Relaxed crystal structures

NaLiZnGeO4 (I-4), relaxed in r2SCAN+rVV10:
{"group": "I-4", "cell": {"a": 4.432, "c": 9.54}, "sites": [["Zn", "2a", 0, 0, 0], ["Ge", "2b", 0, 0, 0.5], ["Li", "2c", 0, 0.5, 0.25], ["Na", "2d", 0, 0.5, 0.75], ["O", "8g", 0.2496, 0.2923, 0.1071]]}

AgCuZnGeO4 (I-4), relaxed in r2SCAN+rVV10:
{"group": "I-4", "cell": {"a": 4.418, "c": 10.26}, "sites": [["Zn", "2a", 0, 0, 0], ["Ge", "2b", 0, 0, 0.5], ["Cu", "2c", 0, 0.5, 0.25], ["Ag", "2d", 0, 0.5, 0.75], ["O", "8g", 0.2437, 0.2947, 0.0983]]}

Hg2GeSiP4 (I-4), relaxed in r2SCAN+rVV10:
{"group": "I-4", "cell": {"a": 4.845, "c": 18.282}, "sites": [["Si", "2a", 0, 0, 0], ["Ge", "2b", 0, 0, 0.5], ["Hg", "2c", 0, 0.5, 0.25], ["Hg", "2d", 0, 0.5, 0.75], ["P", "8g", 0.156, 0.3325, 0.0766]]}

KLiZnGeP4 (I-4), relaxed in r2SCAN+rVV10:
{"group": "I-4", "cell": {"a": 5.175, "c": 13.838}, "sites": [["Zn", "2a", 0, 0, 0], ["Ge", "2b", 0, 0, 0.5], ["Li", "2c", 0, 0.5, 0.25], ["K", "2d", 0, 0.5, 0.75], ["P", "8g", 0.1523, 0.3517, 0.0933]]}

CsLiZnGeP4 (I-4), relaxed in r2SCAN+rVV10:
{"group": "I-4", "cell": {"a": 5.283, "c": 13.86}, "sites": [["Zn", "2a", 0, 0, 0], ["Ge", "2b", 0, 0, 0.5], ["Li", "2c", 0, 0.5, 0.25], ["Cs", "2d", 0, 0.5, 0.75], ["P", "8g", 0.1479, 0.3556, 0.0899]]}

CsNaZnGeP4 (I-4), relaxed in r2SCAN+rVV10:
{"group": "I-4", "cell": {"a": 5.25, "c": 15.068}, "sites": [["Zn", "2a", 0, 0, 0], ["Ge", "2b", 0, 0, 0.5], ["Na", "2c", 0, 0.5, 0.25], ["Cs", "2d", 0, 0.5, 0.75], ["P", "8g", 0.1508, 0.3536, 0.0842]]}

CsLiBeGeP4 (I-4), relaxed in r2SCAN+rVV10:
{"group": "I-4", "cell": {"a": 5.17, "c": 13.581}, "sites": [["Be", "2a", 0, 0, 0], ["Ge", "2b", 0, 0, 0.5], ["Li", "2c", 0, 0.5, 0.25], ["Cs", "2d", 0, 0.5, 0.75], ["P", "8g", 0.1365, 0.3384, 0.0849]]}

CsAgZnGeP4 (I-4), relaxed in r2SCAN+rVV10:
{"group": "I-4", "cell": {"a": 5.281, "c": 14.145}, "sites": [["Zn", "2a", 0, 0, 0], ["Ge", "2b", 0, 0, 0.5], ["Ag", "2c", 0, 0.5, 0.25], ["Cs", "2d", 0, 0.5, 0.75], ["P", "8g", 0.1485, 0.3533, 0.0883]]}

KLiZnGeP4 (I-4), relaxed in r2SCAN:
{"group": "I-4", "cell": {"a": 5.197, "c": 13.888}, "sites": [["Zn", "2a", 0, 0, 0], ["Ge", "2b", 0, 0, 0.5], ["Li", "2c", 0, 0.5, 0.25], ["K", "2d", 0, 0.5, 0.75], ["P", "8g", 0.152, 0.3525, 0.0929]]}

LiZnTlGeP4 (I-4), relaxed in r2SCAN:
{"group": "I-4", "cell": {"a": 5.162, "c": 13.897}, "sites": [["Zn", "2a", 0, 0, 0], ["Ge", "2b", 0, 0, 0.5], ["Li", "2c", 0, 0.5, 0.25], ["Tl", "2d", 0, 0.5, 0.75], ["P", "8g", 0.1526, 0.3503, 0.093]]}

LiHgGaGeP4 (I-4), relaxed in r2SCAN+rVV10:
{"group": "I-4", "cell": {"a": 5.114, "c": 14.406}, "sites": [["Ga", "2a", 0, 0, 0], ["Ge", "2b", 0, 0, 0.5], ["Li", "2c", 0, 0.5, 0.25], ["Hg", "2d", 0, 0.5, 0.75], ["P", "8g", 0.154, 0.3495, 0.0917]]}

KLiZnGeAs4 (I-4), relaxed in r2SCAN+rVV10:
{"group": "I-4", "cell": {"a": 5.375, "c": 14.413}, "sites": [["Zn", "2a", 0, 0, 0], ["Ge", "2b", 0, 0, 0.5], ["Li", "2c", 0, 0.5, 0.25], ["K", "2d", 0, 0.5, 0.75], ["As", "8g", 0.1614, 0.3404, 0.0963]]}

NaLiGeWN4 (I-4), relaxed in r2SCAN:
{"group": "I-4", "cell": {"a": 4.442, "c": 10.32}, "sites": [["W", "2a", 0, 0, 0], ["Ge", "2b", 0, 0, 0.5], ["Li", "2c", 0, 0.5, 0.25], ["Na", "2d", 0, 0.5, 0.75], ["N", "8g", 0.2334, 0.2641, 0.0993]]}

CsLiCdGeP4 (I-4), relaxed in r2SCAN+rVV10:
{"group": "I-4", "cell": {"a": 5.398, "c": 14.16}, "sites": [["Cd", "2a", 0, 0, 0], ["Ge", "2b", 0, 0, 0.5], ["Li", "2c", 0, 0.5, 0.25], ["Cs", "2d", 0, 0.5, 0.75], ["P", "8g", 0.159, 0.3743, 0.0945]]}
